Relaxed structures from a DFT study of these cases:
- a (110) superlattice of rutile TiO2 and GeO2; 2 and 1 cation planes in turn, stress-free
- rutile GeO2; stress-free

They can include metastable forms, forms that only their symmetry keeps from distorting, and reference structures, such as a clean host or a free molecule. Many lattices were held, and may come from another functional. Learned potentials proposed many of the starting structures, and made any amorphous part.

A crystal, started in the rutile structure (GeTi2O6), relaxed in PBEsol with the lattice free:
{"group": "Cmmm", "cell": {"a": 6.432, "b": 19.296, "c": 2.916}, "sites": [["Ge", "2b", 0, 0.5, 0], ["Ge", "2d", 0, 0, 0.5], ["O", "4g", 0.1938, 0, 0], ["O", "4j", 0, 0.0989, 0.5], ["O", "4j", 0, 0.2308, 0.5], ["O", "4j", 0, 0.4368, 0.5], ["O", "8p", 0.1951, 0.334, 0], ["Ti", "4i", 0, 0.1653, 0], ["Ti", "4j", 0, 0.3341, 0.5]]}

A crystal, started in the rutile structure (GeTi2O6), relaxed in r2SCAN+rVV10 with the lattice free:
{"group": "Cmmm", "cell": {"a": 6.412, "b": 19.236, "c": 2.921}, "sites": [["Ge", "2b", 0, 0.5, 0], ["Ge", "2d", 0, 0, 0.5], ["O", "4g", 0.1943, 0, 0], ["O", "4j", 0, 0.0984, 0.5], ["O", "4j", 0, 0.2308, 0.5], ["O", "4j", 0, 0.4369, 0.5], ["O", "8p", 0.1954, 0.3342, 0], ["Ti", "4i", 0, 0.1651, 0], ["Ti", "4j", 0, 0.3342, 0.5]]}

A crystal, started in the rutile structure (GeTi2O6), relaxed in LDA with the lattice free:
{"group": "Cmmm", "cell": {"a": 6.372, "b": 19.12, "c": 2.897}, "sites": [["Ge", "2b", 0, 0.5, 0], ["Ge", "2d", 0, 0, 0.5], ["O", "4g", 0.1944, 0, 0], ["O", "4j", 0, 0.0986, 0.5], ["O", "4j", 0, 0.2309, 0.5], ["O", "4j", 0, 0.4366, 0.5], ["O", "8p", 0.1956, 0.3341, 0], ["Ti", "4i", 0, 0.1653, 0], ["Ti", "4j", 0, 0.3341, 0.5]]}
